Relaxed surfaces of CuHf2S4 (Fd-3m)

Miller indices refer to the conventional cell with roughly a = 10.3 Å. A slab's termination, or an adsorbate's site, needn't be the most stable one. Unless it was free, the lattice is the bulk crystal's, which may come from another functional.

A (100) slab (8 Cu, 16 Hf and 32 S atoms), relaxed in r2SCAN+rVV10 with the first 26 atoms held:
56
Lattice="7.2704 0 0 0 14.5409 0 0 0 25.2819" pbc="T T F"
S 1.791 1.818 11.337
S 5.479 1.818 11.337
S 1.791 9.088 11.337
S 5.479 9.088 11.337
Hf 0 0 11.356
Hf 0 3.635 11.356
S 1.791 5.453 11.375
S 5.479 5.453 11.375
Hf 0 7.27 11.356
Hf 0 10.906 11.356
S 1.791 12.723 11.375
S 5.479 12.723 11.375
Cu 3.635 1.818 12.641
Cu 3.635 9.088 12.641
S 0 3.662 13.907
S 3.635 3.662 13.945
Hf 1.818 5.453 13.926
Hf 5.453 5.453 13.926
S 0 7.244 13.907
S 3.635 7.244 13.945
S 0 10.932 13.907
S 3.635 10.932 13.945
Hf 1.818 12.723 13.926
Hf 5.453 12.723 13.926
S 0 14.514 13.907
S 3.635 14.514 13.945
S 3.635 3.596 8.521
S 3.635 7.31 8.521
S 3.635 0.129 8.616
S 0 0.221 8.607
S 0 10.684 8.607
S 3.635 10.777 8.616
S 0 3.568 8.776
S 0 7.338 8.776
Hf 1.903 1.888 8.947
Hf 5.367 1.888 8.947
Hf 1.903 9.018 8.947
Hf 5.367 9.018 8.947
Cu 0 12.723 9.262
Cu 3.635 5.453 9.906
Cu 3.635 12.723 9.886
Cu 0 1.826 15.383
Cu 0 9.079 15.383
Cu 0 12.723 16.023
Hf 3.635 0.191 16.332
Hf 3.635 3.647 16.335
Hf 3.635 7.259 16.335
Hf 3.635 10.715 16.332
S 1.881 5.453 16.524
S 5.39 5.453 16.524
S 1.897 1.863 16.713
S 5.373 1.863 16.713
S 1.897 9.043 16.713
S 5.373 9.043 16.713
S 2.047 12.723 16.652
S 5.224 12.723 16.652

A (111) slab (8 Cu, 16 Hf and 32 S atoms), relaxed in r2SCAN+rVV10:
56
Lattice="7.2704 0 0 0 12.5928 0 0 0 26.8726" pbc="T T F"
Hf 5.453 2.91 8.085
S 0.003 4.176 8.932
S 3.632 4.176 8.932
Cu 1.818 5.354 8.877
S 1.818 7.498 8.883
S 0.182 10.455 8.872
S 3.454 10.455 8.872
S 1.818 1.112 9.04
S 5.453 7.283 8.972
S 5.453 0.78 9.171
Cu 5.453 11.101 9.319
Hf 3.64 8.451 10.281
Hf 7.266 8.451 10.281
Hf 1.818 11.575 10.368
Hf 3.697 2.1 10.502
Hf 7.209 2.1 10.502
Hf 5.453 5.173 10.477
S 1.818 9.433 11.836
S 1.818 3.146 11.905
S 3.681 6.336 11.868
S 7.225 6.336 11.868
S 5.453 9.355 11.925
S 0.05 -0.001 11.986
S 3.585 -0.001 11.986
S 5.453 3.146 12.025
Cu 1.818 5.306 12.602
Cu 5.453 11.489 12.748
Hf 1.818 1.113 13.41
Hf 5.453 7.282 13.463
Cu 1.818 9.499 14.124
Cu 5.453 3.089 14.27
S 1.818 5.249 14.848
S 3.685 8.396 14.886
S 7.22 8.396 14.886
S 1.818 11.633 14.948
S 0.046 2.059 15.005
S 3.589 2.059 15.005
S 5.453 5.249 14.968
S 5.453 11.555 15.037
Hf 1.818 3.223 16.396
Hf 0.061 6.295 16.371
Hf 3.574 6.295 16.371
Hf 5.453 9.413 16.505
Hf 0.005 12.537 16.592
Hf 3.631 12.537 16.592
Cu 1.818 9.887 17.553
S 1.818 7.615 17.701
S 5.453 7.283 17.832
S 1.818 1.112 17.901
S 3.639 4.219 17.941
S 7.267 4.219 17.941
S 5.453 0.897 17.99
Cu 5.453 3.041 17.996
S 3.817 10.533 18
S 7.089 10.533 18
Hf 1.818 5.486 18.787

A (310) slab (14 Cu, 28 Hf and 56 S atoms), relaxed in r2SCAN+rVV10:
98
Lattice="10.2819 0 0 0 16.2572 0 0 0 26.4039" pbc="T T F"
S 7.351 6.427 7.478
S 3.261 6.838 7.51
S 0.227 0.728 7.914
S 4.925 9.682 8.122
S 4.797 0.785 8.337
S 0.012 9.025 8.365
Hf 5.513 7.336 8.588
Hf 2.481 8.918 8.61
Hf 2.338 1.105 8.789
Cu 1.993 5.582 8.807
S 7.792 11.543 8.954
S 7.663 3.079 9.06
S 2.345 11.41 9.109
S 2.704 3.447 9.267
Hf 5.259 3.001 9.451
Hf 10.175 11.334 9.486
Cu 9.283 1.491 9.628
Cu 4.49 11.613 9.733
Hf 7.787 5.437 9.76
Cu 6.522 9.815 9.781
S 10.167 13.805 9.752
S 0.042 5.626 9.919
S 5.232 13.749 9.861
S 5.233 5.424 10.117
Hf 7.76 13.706 10.218
S 7.575 7.97 10.627
Hf 10.128 7.985 10.737
Hf 5.118 16.084 10.778
S 7.665 16.181 10.755
S 2.529 0.006 10.929
S 2.493 8.178 10.894
S 10.244 2.403 11.537
Cu 3.898 6.534 11.515
Cu 1.054 14.599 11.501
S 5.198 10.46 11.611
S 5.083 2.253 11.718
S 0.006 10.417 11.696
Hf 2.63 10.633 11.719
Hf 2.463 2.502 11.752
S 2.518 4.94 12.348
S 7.738 4.874 12.313
Hf 10.278 4.786 12.409
Hf 4.976 12.893 12.389
S 2.464 13.037 12.352
S 7.602 13.032 12.512
Hf 7.661 7.25 13.112
S 10.195 7.267 13.145
Cu 6.466 3.251 13.202
S 5.109 7.398 13.23
Cu 8.94 11.38 13.202
S 5.109 15.362 13.174
Hf 7.661 15.51 13.292
S 10.195 15.493 13.258
S 7.602 9.728 13.892
Hf 10.278 1.717 13.995
Hf 4.976 9.867 14.015
S 2.518 1.563 14.056
S 7.738 1.629 14.091
S 2.464 9.723 14.052
Hf 2.463 4 14.651
S 5.083 4.25 14.686
Hf 2.63 12.127 14.685
S 0.006 12.343 14.708
S 5.198 12.3 14.793
S 10.244 4.1 14.867
Cu 1.054 8.161 14.903
Cu 3.898 16.226 14.889
S 2.529 6.497 15.475
S 2.493 14.582 15.51
S 7.665 6.579 15.648
Hf 5.118 6.676 15.626
Hf 10.128 14.775 15.667
S 7.575 14.79 15.777
Hf 7.76 9.054 16.185
S 5.233 1.079 16.287
S 0.042 0.877 16.485
S 5.232 9.011 16.543
Hf 7.787 1.066 16.644
Cu 6.522 12.945 16.623
S 10.167 8.955 16.652
Cu 4.49 11.147 16.671
Cu 9.283 5.012 16.776
Hf 10.175 11.427 16.918
Hf 5.259 3.502 16.953
S 2.704 3.056 17.137
S 7.663 3.424 17.344
S 2.345 11.35 17.295
S 7.792 11.217 17.449
Cu 1.993 0.921 17.597
Hf 2.338 5.398 17.615
Hf 2.481 13.842 17.793
Hf 5.513 15.424 17.816
S 0.012 13.735 18.039
S 4.797 5.718 18.067
S 4.925 13.078 18.282
S 0.227 5.775 18.49
S 7.351 0.075 18.926
S 3.261 15.922 18.894

A (100) slab (4 Cu, 8 Hf and 16 S atoms), relaxed in r2SCAN+rVV10 with the first 14 atoms held:
28
Lattice="7.2704 0 0 0 7.2704 0 0 0 24.0156" pbc="T T F"
S 0.027 0 10.07
S 3.609 0 10.07
Hf 1.818 1.818 10.089
S 0.027 3.635 10.108
S 3.609 3.635 10.108
Hf 1.818 5.453 10.089
Cu 5.453 0 11.375
S 1.818 1.844 12.641
S 1.818 5.426 12.641
S 5.453 1.844 12.679
Hf 0 3.635 12.66
Hf 3.635 3.635 12.66
S 5.453 5.426 12.679
Cu 1.818 0 13.945
S 5.453 1.718 7.311
S 5.453 5.553 7.311
S 1.818 1.724 7.507
S 1.818 5.546 7.507
Hf 3.685 0 7.672
Hf 7.22 0 7.672
Cu 5.453 3.635 8.619
Cu 1.818 3.635 14.741
Hf 5.453 1.688 15.06
Hf 5.453 5.582 15.06
S 3.69 0 15.408
S 7.216 0 15.408
S 3.84 3.635 15.411
S 7.066 3.635 15.411

A (511) slab (12 Cu, 24 Hf and 48 S atoms), relaxed in r2SCAN+rVV10 with the first 33 atoms held:
84
Lattice="7.2704 0 0 -3.6352 18.8891 0 0 0 26.3888" pbc="T T F"
Hf 1.818 2.449 10.974
S 0.027 4.192 11.487
S 3.609 4.192 11.487
S -1.818 13.673 11.458
S 1.818 13.663 11.494
Cu 5.453 0.35 11.716
Hf 1.818 5.947 11.963
Hf 0 15.391 11.963
Hf 3.635 15.391 11.963
Cu -1.818 11.543 12.21
S 0.027 7.701 12.44
S 3.609 7.701 12.44
S -1.818 17.12 12.432
S 1.818 17.109 12.469
Hf 1.818 9.445 12.952
S 1.818 1.78 13.436
S 5.453 1.77 13.473
S 0.027 11.188 13.465
S 3.609 11.188 13.465
Cu 5.453 7.346 13.695
Hf 0 3.498 13.942
Hf 3.635 3.498 13.942
Hf 1.818 12.943 13.942
Cu -1.818 18.539 14.189
S 1.818 5.226 14.411
S 5.453 5.216 14.447
S 0.027 14.697 14.418
S 3.609 14.697 14.418
Hf 1.818 16.441 14.931
S 1.818 8.776 15.415
S 0.027 18.184 15.444
S 3.609 18.184 15.444
S 5.453 8.766 15.451
S 1.86 18.733 7.147
S -1.81 18.58 7.545
S -0.026 9.317 7.616
S 3.666 9.337 7.611
Hf 3.731 1.236 8.229
Hf -0.041 1.295 8.238
Hf -1.805 10.848 8.201
S 1.865 2.969 8.304
S -0.075 12.73 8.328
S 3.721 12.726 8.336
S 5.459 3.027 8.389
Cu 1.818 17.108 8.632
Hf -1.815 14.206 9.105
S 1.816 6.708 9.428
Cu 2.599 4.669 9.473
S 5.441 6.72 9.466
S -0.002 16.061 9.462
S 3.645 16.061 9.467
Cu 1.819 12.278 9.58
Hf -0.026 8.374 9.816
Hf 3.657 8.404 9.81
Hf -1.812 17.71 9.968
Cu 5.449 4.56 10.091
S -1.809 10.09 10.518
S 1.811 10.117 10.525
S 0.06 0.643 10.551
S 3.585 0.646 10.557
Cu -1.821 14.541 15.836
Hf 5.455 1.169 15.94
Hf -0.03 10.489 15.969
Hf 3.676 10.475 15.98
Cu 1.818 6.605 16.319
S -1.814 12.326 16.373
Cu 2.444 14.217 16.406
S -0.011 2.844 16.461
S 3.647 2.844 16.45
S 1.824 12.135 16.494
Hf 5.455 4.658 16.773
Cu 1.817 1.821 17.301
S -0.083 6.233 17.585
S 3.724 6.234 17.582
Hf 5.457 7.994 17.706
S -1.812 15.848 17.708
S 1.862 15.911 17.656
Hf -0.033 17.604 17.755
Hf 3.715 17.66 17.768
S 5.457 0.33 18.405
S 0.015 9.669 18.503
S 3.614 9.653 18.508
Hf -1.826 11.153 18.474
S 1.857 0.196 18.795

A (311) slab (8 Cu, 16 Hf and 32 S atoms), relaxed in r2SCAN+rVV10 with the first 19 atoms held:
56
Lattice="7.2704 0 0 -3.6352 12.0567 0 0 0 27.3891" pbc="T T F"
Cu 5.453 0.548 11.768
S -1.818 10.396 12.127
S 0.027 4.376 12.173
S 3.609 4.376 12.173
S 1.818 10.38 12.162
Hf 1.818 6.028 12.931
S 1.818 1.676 13.7
S 5.453 1.66 13.734
S 0.027 7.68 13.689
S 3.609 7.68 13.689
Cu -1.818 11.509 14.093
Hf 0 3.288 14.481
Hf 3.635 3.288 14.481
Hf 1.818 9.317 14.481
Cu -1.818 7.124 14.868
S 1.818 4.916 15.228
S 5.453 4.9 15.262
S 0.027 10.953 15.273
S 3.609 10.953 15.273
S 5.453 0.862 7.009
S 1.818 0.524 7.511
Cu 1.818 11.155 8.279
Hf -0.065 1.946 8.441
Hf 3.7 1.946 8.441
Hf -1.818 8.482 8.718
S 1.818 3.611 8.77
S 5.453 3.706 8.824
S 0.113 9.88 8.98
S 3.522 9.88 8.98
Hf -1.818 11.322 9.804
Cu 1.818 5.158 10.245
S 0.051 1.006 10.647
S 3.584 1.006 10.647
S -1.818 7.037 10.633
S 1.818 7.259 10.594
Cu 5.453 4.749 10.837
Hf -0.077 8.802 11.331
Hf 3.712 8.802 11.331
Hf 1.818 2.711 11.418
Hf 5.453 0.516 16.035
S -0.07 2.218 16.804
S 3.705 2.218 16.804
S -1.818 8.31 16.783
S 1.818 8.259 16.767
Cu 1.818 5.972 17.337
Cu 1.818 1.227 17.387
Hf 5.453 4.007 17.5
Hf 0.009 9.862 17.792
Hf 3.626 9.862 17.792
S 1.818 11.524 18.349
S -0.079 5.336 18.503
S 3.714 5.336 18.503
S -1.818 11.401 18.469
Hf -1.818 7.165 18.934
S -0.025 8.564 19.784
S 3.661 8.564 19.784

A (310) slab (14 Cu, 28 Hf and 56 S atoms), relaxed in r2SCAN+rVV10:
98
Lattice="10.2819 0 0 0 16.2572 0 0 0 27.958" pbc="T T F"
S 4.949 4.179 7.57
S 2.615 6.809 7.864
S 7.515 6.604 8.297
Hf 5.104 6.429 8.474
S 4.99 8.947 8.947
S 5.051 0.742 9.006
S 0.032 9.024 9.19
Hf 2.577 8.777 9.336
Cu 1.823 5.444 9.377
Hf 2.758 1.039 9.566
S 7.708 3.268 9.742
Hf 5.224 3.199 9.761
S 2.45 11.284 9.79
S 7.796 11.48 9.812
S 2.541 3.383 9.941
Hf 10.235 11.316 10.199
S 10.181 13.831 10.345
Hf 7.792 5.653 10.481
Cu 6.425 9.775 10.495
S 0.035 5.702 10.715
Cu 4.33 11.912 10.701
S 5.29 13.876 10.681
S 5.212 5.598 10.76
Hf 7.78 13.668 10.97
Cu 8.58 1.895 11.199
Hf 5.07 0.058 11.544
S 7.697 8.08 11.515
S 7.664 16.159 11.53
Hf 10.207 8.075 11.585
S 2.506 16.158 11.639
S 2.528 8.124 11.66
Cu 1.011 14.515 12.194
Hf 2.71 2.417 12.329
S 5.224 2.45 12.319
S 5.222 10.505 12.335
S 0.087 2.433 12.385
Cu 3.885 6.46 12.365
S 0.052 10.496 12.452
Hf 2.658 10.604 12.491
S 7.771 4.894 13.048
S 2.475 13.022 13.133
S 2.562 4.842 13.176
Hf 0.04 4.864 13.176
Hf 5.006 12.921 13.225
S 7.634 13.037 13.283
Hf 7.648 7.242 13.912
S 5.12 15.419 13.928
Cu 6.52 3.251 13.979
S 5.12 7.341 14.03
S 10.207 7.302 13.986
Cu 8.959 11.38 13.979
Hf 7.648 15.518 14.046
S 10.207 15.458 13.972
S 7.634 9.723 14.675
Hf 5.006 9.839 14.733
Hf 0.04 1.639 14.782
S 2.562 1.661 14.782
S 2.475 9.738 14.825
S 7.771 1.609 14.91
Hf 2.658 12.156 15.467
S 0.052 12.264 15.506
Cu 3.885 0.042 15.593
S 0.087 4.07 15.573
Hf 2.71 4.086 15.629
S 5.224 4.053 15.639
S 5.222 12.255 15.623
Cu 1.011 8.246 15.764
S 2.506 6.602 16.319
S 2.528 14.636 16.298
Hf 5.07 6.445 16.414
S 7.664 6.601 16.428
S 7.697 14.68 16.443
Hf 10.207 14.685 16.373
Cu 8.58 4.608 16.759
Hf 7.78 9.092 16.988
S 0.035 0.801 17.243
S 5.212 0.905 17.198
S 5.29 8.884 17.277
Cu 4.33 10.848 17.258
Hf 7.792 0.85 17.477
Cu 6.425 12.985 17.463
S 10.181 8.929 17.613
Hf 10.235 11.444 17.759
S 2.541 3.12 18.018
S 7.796 11.28 18.146
S 7.708 3.235 18.216
Hf 5.224 3.304 18.197
S 2.45 11.476 18.168
Hf 2.758 5.464 18.392
Cu 1.823 1.059 18.581
Hf 2.577 13.983 18.622
S 0.032 13.736 18.768
S 5.051 5.76 18.952
S 4.99 13.813 19.011
Hf 5.104 0.074 19.484
S 7.515 16.156 19.661
S 2.615 15.951 20.094
S 4.949 2.324 20.388

A (531) slab (12 Cu, 24 Hf and 48 S atoms), relaxed in r2SCAN+rVV10 with the first 32 atoms held:
84
Lattice="12.5928 0 0 -2.0988 12.4166 0 0 0 25.4214" pbc="T T F"
S 4.198 3.918 10.95
S 10.525 3.908 10.97
S 3.164 10.129 11.001
S 9.46 10.082 10.976
Cu 8.395 12.062 11.196
Hf 8.395 7.805 11.414
Cu 8.395 3.548 11.631
S 1.034 5.481 11.826
S 7.33 5.527 11.851
S 0 11.691 11.877
S 6.266 11.702 11.858
Hf 0 3.193 12.283
Hf -1.049 9.401 12.283
Hf 5.247 9.401 12.283
S 5.262 0.858 12.714
S 11.559 0.905 12.739
S 4.228 7.1 12.708
S 10.494 7.111 12.688
Cu 4.198 2.838 12.934
Hf 2.099 10.998 13.152
Cu 2.099 6.74 13.369
S 2.068 2.478 13.596
S 8.395 2.468 13.615
S 1.034 8.72 13.589
S 7.33 8.673 13.564
Hf 1.049 0.177 14.021
Hf 7.346 0.177 14.021
Hf 6.296 6.386 14.021
S 4.198 10.304 14.426
S 10.525 10.293 14.445
S 5.262 4.098 14.477
S 11.559 4.051 14.452
S 9.549 3.312 7.348
S 3.131 3.591 7.576
S -1.08 11.231 8.077
S 5.236 11.774 8.121
S -0.048 5.285 8.347
Cu 8.63 5.077 8.427
Hf 8.715 1.3 8.481
S 6.375 5.081 8.471
Hf 5.019 3.036 8.891
Hf 11.515 3.093 8.95
S 3.302 6.738 8.992
S 9.531 7.054 9.136
Hf 10.785 9.304 9.118
S 4.212 0.686 9.172
S 10.856 0.66 9.202
Hf 2.071 4.628 9.52
Cu 2.002 0.103 9.669
Cu 6.185 10.691 9.774
S 1.022 2.307 10.091
Cu 2.35 8.342 10.05
S 6.339 8.487 10.063
S 7.276 2.255 10.164
S 0.148 8.442 10.235
Hf 5.258 6.233 10.426
Hf 6.126 0.01 10.469
Hf -1.04 6.233 10.549
Cu 10.63 6.074 14.723
Hf 10.436 1.759 14.912
S 8.429 5.624 15.246
S 7.425 11.78 15.171
S 2.179 5.541 15.277
S 1.039 11.893 15.345
Cu 8.36 9.646 15.389
Hf 0.051 9.612 15.574
Hf 7.418 3.337 15.799
Hf 0.997 3.304 15.921
Cu 3.357 8.88 15.952
S 4.95 7.22 16.139
S -0.017 1.059 16.182
S 6.239 1.073 16.22
S 11.251 7.601 16.23
Cu 4.026 1.264 16.32
Hf 4.366 4.774 16.562
Hf 0.689 6.594 16.885
Hf 8.431 0.478 16.975
Hf 7.2 6.81 16.986
S 9.47 2.614 17.155
S 3.03 2.876 17.386
S 1.689 8.8 17.401
S 8.066 8.927 17.504
S 0.113 4.558 17.924
S 6.43 4.589 17.942

A (210) slab (10 Cu, 20 Hf and 40 S atoms), relaxed in r2SCAN+rVV10 with the first 22 atoms held:
70
Lattice="10.2819 0 0 -5.141 11.4956 0 0 0 26.5293" pbc="T T F"
Cu 6.426 2.874 11.532
Hf 0 1.15 12.107
S 7.73 1.124 12.115
S 2.552 1.175 12.098
Hf -2.57 6.897 12.107
S -0.019 6.889 12.081
S 5.16 6.906 12.132
Cu -1.285 10.921 12.681
S 0.019 3.44 13.231
S 2.589 9.222 13.248
Hf 2.57 3.449 13.256
S 5.122 3.457 13.282
S -2.589 9.171 13.265
Hf 5.141 9.196 13.256
Cu 1.285 7.472 13.831
S 5.16 0.008 14.431
Hf 7.711 0 14.406
S 2.589 5.722 14.414
Hf 5.141 5.748 14.406
S 7.693 5.773 14.397
S 5.122 11.487 14.38
Cu -1.285 4.023 14.981
S 7.36 3.772 7.282
S 2.758 3.501 7.44
Hf 5.014 4.015 7.989
S 2.911 0.142 8.426
Cu 8.068 2.105 8.606
S -0.045 5.704 8.61
S 5.282 6.278 8.566
S 2.229 11.485 8.613
Hf -2.531 5.727 8.883
Hf 5.126 0.303 9.396
Hf 2.381 2.393 9.649
S 2.52 8.156 9.625
Cu -3.248 10.168 9.704
S -0.143 2.271 9.769
S -2.402 8.084 9.762
Hf 0.117 7.813 9.907
S 4.924 2.641 9.989
Cu 3.817 6.399 10.321
Hf 0.031 4.549 10.943
Hf 2.678 10.265 10.939
S 5.185 10.349 10.934
S 2.532 4.607 10.973
S 7.731 4.61 11.007
S 0.095 10.145 11.114
Hf -2.681 8.027 15.435
S 7.633 2.318 15.461
S 5.067 8.034 15.52
S -0.082 8.185 15.453
S 2.519 2.321 15.634
Hf 5.065 2.314 15.633
Cu 0.884 0.692 16.392
Hf 2.462 4.689 16.569
S -2.671 10.373 16.649
S 2.487 10.163 16.668
S 0.03 4.613 16.784
S 5.024 4.661 16.794
Hf -0.088 10.432 16.762
Hf 7.895 0.949 17.455
Hf 0.065 6.992 17.536
Cu 3.857 8.43 17.488
S -2.421 6.6 17.628
S 5.423 1.162 17.936
Cu 5.654 6.589 18.056
S 2.419 6.682 18.068
S -0.221 1.165 18.282
Hf -2.804 8.815 18.509
S -0.361 9.069 18.995
S 5.254 8.439 19.325

A (210) slab (10 Cu, 20 Hf and 40 S atoms), relaxed in r2SCAN+rVV10 with the first 28 atoms held:
70
Lattice="10.2819 0 0 -5.141 11.4956 0 0 0 25.9461" pbc="T T F"
S 5.16 8.038 10.949
S 2.589 2.324 10.966
Hf 5.141 2.299 10.974
S 7.693 2.274 10.982
Hf -2.57 8.047 10.974
S -0.019 8.055 10.999
Cu 1.285 0.575 11.549
S 0.019 4.607 12.149
Hf 2.57 4.598 12.124
S 5.122 4.59 12.098
S -2.552 10.321 12.132
Hf 0 10.346 12.124
S 2.552 10.371 12.115
Cu 3.856 8.622 12.698
S 5.16 1.141 13.248
Hf 7.711 1.15 13.273
S -0.019 1.158 13.298
S -2.552 6.923 13.265
Hf 0 6.897 13.273
S 2.552 6.872 13.282
Cu 6.426 5.173 13.848
Hf 0 3.449 14.423
S 7.73 3.423 14.431
S 2.552 3.474 14.414
Hf -2.57 9.196 14.423
S -0.019 9.188 14.397
S 5.16 9.205 14.448
Cu 3.856 1.724 14.997
S -0.232 6.972 7.109
S 2.274 1.469 7.181
S 8.022 1.037 7.44
S 5.403 6.912 7.444
Hf -2.396 7.143 7.922
Hf -0.028 1.495 8.074
Cu 3.236 0.031 8.553
S 0.131 3.782 8.607
S 2.558 9.16 8.643
S 5.112 3.424 8.655
S -2.738 9.406 8.732
Hf 2.63 3.42 8.827
Hf 4.974 8.986 8.786
Cu 0.94 7.497 8.955
Hf 2.496 11.427 9.662
S 5.102 0.004 9.813
Hf 5.101 5.684 9.762
S 2.574 5.751 9.78
S 7.68 5.734 9.891
S 5.064 11.367 9.885
Cu -1.234 3.955 10.366
S 5.046 5.877 15.508
S -2.632 11.493 15.514
Hf 10.202 0.031 15.625
S -0.063 5.772 15.572
S 2.542 11.49 15.633
Hf 2.475 5.914 15.655
Cu 0.935 9.779 16.45
Hf 7.764 2.332 16.563
Hf 4.976 8.26 16.614
S 5.258 1.989 16.74
Cu 1.878 3.365 16.654
S -2.745 7.831 16.666
S -0.032 2.268 16.817
Cu -1.917 5.703 16.832
S 2.551 8.098 16.802
Hf 5.105 4.258 17.32
Hf -2.417 10.09 17.484
S 5.387 10.324 17.966
S 2.859 4.742 18.055
S 7.392 4.286 18.213
S -0.254 10.297 18.293
